Relaxed point defects in Ti2SiC (P63/mmc)

Each is one defect in a periodic cell, named by the atoms that it adds and removes. Nearby atoms may have rearranged, and its site needn't be the most stable one. Unless it was free, the lattice is the bulk crystal's, which may come from another functional.

One interstitial H atom (C6HSi6Ti12), relaxed in r2SCAN with the lattice free:
25
Lattice="-4.5764 -2.6422 0 4.5764 -2.6422 0 0 0 12.824" pbc="T T T"
Ti 0 -1.769 1.131
Ti 3.051 -1.769 1.131
Ti -3.051 -1.769 1.199
Si -0.265 -3.378 3.186
H -3.051 -1.769 3.186
Si 1.525 -1.194 3.186
Si -1.261 -0.735 3.186
Ti -3.051 -1.769 5.173
Ti 0 -1.769 5.241
Ti 3.051 -1.769 5.241
C 1.525 -2.665 6.401
C -4.563 -2.642 6.401
C -1.539 -2.642 6.401
Ti 0 -3.531 7.563
Ti -1.526 -0.888 7.563
Ti 1.525 -0.888 7.563
Si -3.051 -1.769 9.598
Si 0 -1.769 9.598
Si 3.051 -1.769 9.598
Ti 0 -3.531 11.633
Ti -1.526 -0.888 11.633
Ti 1.525 -0.888 11.633
C 1.525 -2.665 12.796
C -4.563 -2.642 12.796
C -1.539 -2.642 12.796

One interstitial Co atom (C18CoSi18Ti36), relaxed in r2SCAN with the lattice free:
73
Lattice="4.5845 7.9406 0 4.5845 -7.9406 0 0 0 -12.8485" pbc="T T T"
C 4.586 2.646 -12.767
Ti 4.586 -4.424 -11.694
Ti 3.048 -1.76 -11.694
Ti 6.124 -1.76 -11.694
Ti 1.519 0.875 -11.708
Ti 7.653 0.875 -11.708
Ti 4.586 6.187 -11.708
Ti 4.586 0.862 -11.634
Ti 3.041 3.538 -11.634
Ti 6.131 3.538 -11.634
Si 4.586 -6.217 -9.649
Si 3.1 -3.506 -9.649
Si 6.072 -3.506 -9.649
Si 1.496 -0.864 -9.649
Si 4.586 -0.932 -9.649
Si 7.676 -0.864 -9.649
Si 2.99 1.724 -9.649
Si 6.182 1.724 -9.649
Si 4.586 4.489 -9.649
Ti 4.586 0.862 -7.664
Ti 3.041 3.538 -7.664
Ti 6.131 3.538 -7.664
Ti 4.586 -4.424 -7.604
Ti 3.048 -1.76 -7.604
Ti 6.124 -1.76 -7.604
Ti 1.519 0.875 -7.59
Ti 7.653 0.875 -7.59
Ti 4.586 6.187 -7.59
C 4.586 2.646 -6.531
C 3.058 -5.291 -6.449
C 1.533 -2.65 -6.449
C 4.586 -2.648 -6.445
C 0.002 -0.001 -6.422
C 3.061 -0.003 -6.449
C 6.111 -0.003 -6.449
C 1.529 2.649 -6.449
C 3.055 5.291 -6.449
Ti 3.048 -3.536 -5.279
Ti 6.124 -3.536 -5.279
Ti 4.586 -0.872 -5.279
Ti 3.096 1.786 -5.337
Ti 6.076 1.786 -5.337
Ti 4.586 4.366 -5.337
Ti 4.586 -6.18 -5.228
Ti 1.527 -0.882 -5.228
Ti 7.645 -0.882 -5.228
Si 4.586 -4.267 -3.225
Si 3.184 -1.839 -3.225
Si 5.988 -1.839 -3.225
Co 0.002 -0.001 -3.225
Si 4.586 0.916 -3.225
Si 1.852 1.067 -3.225
Si 7.32 1.067 -3.225
Si 3.088 3.511 -3.225
Si 6.084 3.511 -3.225
Si 4.586 5.803 -3.225
Ti 4.586 -6.18 -1.221
Ti 3.048 -3.536 -1.17
Ti 6.124 -3.536 -1.17
Ti 1.527 -0.882 -1.221
Ti 4.586 -0.872 -1.17
Ti 7.645 -0.882 -1.221
Ti 3.096 1.786 -1.112
Ti 6.076 1.786 -1.112
Ti 4.586 4.366 -1.112
C 3.058 -5.291 0
C 1.533 -2.65 0
C 4.586 -2.648 -0.004
C 0.002 -0.001 -0.028
C 3.061 -0.003 0
C 6.111 -0.003 0
C 1.529 2.649 0
C 3.055 5.291 0

One interstitial S atom (C18SSi18Ti36), relaxed in r2SCAN with the lattice free:
73
Lattice="4.6033 7.9661 0 4.6033 -7.9661 0 0 0 -12.7794" pbc="T T T"
C 4.605 -2.715 -12.771
C 3.07 5.259 -12.761
C 6.14 5.259 -12.761
C 3.081 -0.042 -12.718
C 6.128 -0.042 -12.718
C 4.605 7.93 -12.73
Ti 4.605 -4.489 -11.701
Ti 3.05 3.499 -11.659
Ti 6.16 3.499 -11.659
Ti 3.077 -1.845 -11.587
Ti 6.133 -1.845 -11.587
Ti 1.533 0.864 -11.597
Ti 4.605 0.871 -11.559
Ti 7.677 0.864 -11.597
Ti 4.605 6.136 -11.567
Si 4.605 -6.153 -9.589
Si 3.11 -3.679 -9.589
Si 6.1 -3.679 -9.589
Si 4.605 -0.96 -9.589
Si 1.563 -0.926 -9.589
Si 7.647 -0.926 -9.589
Si 3.024 1.81 -9.589
Si 6.186 1.81 -9.589
Si 4.605 4.292 -9.589
Ti 3.077 -1.845 -7.59
Ti 6.133 -1.845 -7.59
Ti 1.533 0.864 -7.58
Ti 4.605 0.871 -7.618
Ti 7.677 0.864 -7.58
Ti 4.605 6.136 -7.611
Ti 4.605 -4.489 -7.476
Ti 3.05 3.499 -7.519
Ti 6.16 3.499 -7.519
C 3.081 -0.042 -6.46
C 6.128 -0.042 -6.46
C 4.605 -2.715 -6.407
C 4.605 2.628 -6.393
C 3.07 5.259 -6.417
C 6.14 5.259 -6.417
C 4.605 7.93 -6.448
C 1.526 2.597 -6.323
C 7.684 2.597 -6.323
Ti 1.537 -0.912 -5.318
Ti 4.605 -0.912 -5.32
Ti 7.673 -0.912 -5.318
Ti 3.099 1.701 -5.234
Ti 6.11 1.701 -5.234
Ti 4.605 4.436 -5.198
Ti 4.605 -6.302 -5.143
Ti 3.078 -3.575 -5.138
Ti 6.132 -3.575 -5.138
S 4.605 -4.695 -3.199
Si 4.605 -2.272 -3.199
Si 2.103 -2.242 -3.199
Si 7.107 -2.242 -3.199
Si 1.869 0.684 -3.199
Si 4.605 0.681 -3.199
Si 7.341 0.684 -3.199
Si 3.282 3.344 -3.199
Si 5.927 3.344 -3.199
Si 4.605 6.961 -3.199
Ti 4.605 -6.302 -1.255
Ti 3.078 -3.575 -1.26
Ti 6.132 -3.575 -1.26
Ti 3.099 1.701 -1.164
Ti 6.11 1.701 -1.164
Ti 4.605 4.436 -1.201
Ti 1.537 -0.912 -1.081
Ti 4.605 -0.912 -1.079
Ti 7.673 -0.912 -1.081
C 1.526 2.597 -0.075
C 7.684 2.597 -0.075
C 4.605 2.628 -0.005

One interstitial Cl atom (C18ClSi18Ti36), relaxed in r2SCAN with the lattice free:
73
Lattice="4.6041 7.9745 0 4.6041 -7.9745 0 0 0 -12.8944" pbc="T T T"
C 4.606 -2.646 -12.893
C 3.086 -0.014 -12.893
C 6.125 -0.014 -12.893
C 1.544 2.657 -12.852
C 4.606 2.662 -12.862
C 7.668 2.657 -12.852
C 3.079 5.306 -12.862
C 6.132 5.306 -12.862
C 4.606 7.96 -12.852
Ti 4.606 -4.413 -11.683
Ti 3.086 -1.769 -11.735
Ti 6.125 -1.769 -11.735
Ti 1.556 0.869 -11.683
Ti 4.606 0.863 -11.735
Ti 7.655 0.869 -11.683
Ti 3.074 3.54 -11.691
Ti 6.138 3.54 -11.691
Ti 4.606 6.194 -11.691
Si 4.606 -6.208 -9.675
Si 3.078 -3.512 -9.675
Si 6.134 -3.512 -9.675
Si 1.572 -0.905 -9.675
Si 4.606 -0.892 -9.675
Si 7.639 -0.905 -9.675
Si 3.1 1.742 -9.675
Si 6.111 1.742 -9.675
Si 4.606 4.425 -9.675
Ti 4.606 -4.413 -7.667
Ti 1.556 0.869 -7.667
Ti 7.655 0.869 -7.667
Ti 3.074 3.54 -7.659
Ti 6.138 3.54 -7.659
Ti 4.606 6.194 -7.659
Ti 3.086 -1.769 -7.615
Ti 6.125 -1.769 -7.615
Ti 4.606 0.863 -7.615
C 4.606 -2.646 -6.457
C 3.086 -0.014 -6.457
C 6.125 -0.014 -6.457
C 1.544 2.657 -6.498
C 4.606 2.662 -6.489
C 7.668 2.657 -6.498
C 3.079 5.306 -6.489
C 6.132 5.306 -6.489
C 4.606 7.96 -6.498
Ti 4.606 -6.208 -5.448
Ti 3.056 -3.55 -5.324
Ti 6.155 -3.55 -5.324
Ti 1.529 -0.905 -5.324
Ti 7.682 -0.905 -5.324
Ti 3.079 1.779 -5.324
Ti 6.133 1.779 -5.324
Ti 4.606 4.425 -5.288
Ti 4.606 -0.892 -5.164
Cl 4.606 -6.208 -3.228
Si 4.606 -3.551 -3.228
Si 2.767 -1.953 -3.228
Si 6.444 -1.953 -3.228
Si 2.303 0.438 -3.228
Si 6.909 0.438 -3.228
Si 4.606 1.231 -3.228
Si 3.032 3.516 -3.228
Si 6.179 3.516 -3.228
Si 4.606 6.242 -3.228
Ti 4.606 -0.892 -1.292
Ti 4.606 4.425 -1.167
Ti 3.056 -3.55 -1.132
Ti 6.155 -3.55 -1.132
Ti 1.529 -0.905 -1.132
Ti 7.682 -0.905 -1.132
Ti 3.079 1.779 -1.132
Ti 6.133 1.779 -1.132
Ti 4.606 -6.208 -1.008

One interstitial P atom (C18PSi18Ti36), relaxed in r2SCAN with the lattice free:
73
Lattice="9.1779 0.0005 0 4.5885 -7.948 0 0 0 -12.8201" pbc="T T T"
C 3.078 -5.289 -12.799
C 7.636 -2.631 -12.801
C 3.056 -0.012 -12.801
C 9.179 -5.293 -12.745
Ti 6.11 -7.072 -11.665
Ti 12.254 -7.061 -11.664
Ti 4.601 -4.414 -11.663
Ti 3.052 -1.768 -11.663
Ti 6.117 -1.749 -11.663
Ti 9.173 -1.746 -11.664
Ti 9.174 -7.075 -11.606
Ti 7.638 -4.398 -11.607
Ti 10.724 -4.406 -11.605
Si 4.645 -6.188 -9.615
Si 7.569 -6.179 -9.615
Si 10.751 -6.244 -9.615
Si 3.079 -3.485 -9.615
Si 6.075 -3.531 -9.615
Si 9.216 -3.456 -9.615
Si 1.495 -0.92 -9.615
Si 4.616 -0.914 -9.615
Si 7.631 -0.824 -9.615
Ti 6.11 -7.072 -7.566
Ti 9.174 -7.075 -7.624
Ti 12.254 -7.061 -7.567
Ti 4.601 -4.414 -7.568
Ti 7.638 -4.398 -7.624
Ti 10.724 -4.406 -7.625
Ti 3.052 -1.768 -7.568
Ti 6.117 -1.749 -7.568
Ti 9.173 -1.746 -7.567
C 9.179 -5.293 -6.485
C 4.59 -7.942 -6.405
C 10.706 -7.937 -6.41
C 3.078 -5.289 -6.431
C 6.125 -5.294 -6.409
C 4.591 -2.643 -6.403
C 7.636 -2.631 -6.43
C 10.705 -2.647 -6.411
C 3.056 -0.012 -6.43
Ti 7.692 -6.184 -5.3
Ti 10.694 -6.134 -5.302
Ti 9.15 -3.56 -5.3
Ti 4.616 -6.181 -5.187
Ti 3.052 -3.547 -5.237
Ti 6.141 -3.524 -5.233
Ti 1.512 -0.899 -5.188
Ti 4.577 -0.86 -5.233
Ti 7.64 -0.852 -5.188
P 4.594 -7.942 -3.205
Si 6.876 -7.359 -3.205
Si 9.422 -7.044 -3.205
Si 12.114 -6.275 -3.205
Si 7.542 -4.622 -3.205
Si 4.682 -4.309 -3.205
Si 10.587 -4.197 -3.205
Si 8.554 -2.26 -3.205
Si 3.104 -1.902 -3.205
Si 5.983 -1.728 -3.205
Ti 4.616 -6.181 -1.223
Ti 3.052 -3.547 -1.174
Ti 6.141 -3.524 -1.177
Ti 1.512 -0.899 -1.223
Ti 4.577 -0.86 -1.177
Ti 7.64 -0.852 -1.223
Ti 7.692 -6.184 -1.11
Ti 10.694 -6.134 -1.109
Ti 9.15 -3.56 -1.11
C 4.59 -7.942 -0.006
C 10.706 -7.937 -0.001
C 6.125 -5.294 -0.001
C 4.591 -2.643 -0.008
C 10.705 -2.647 0
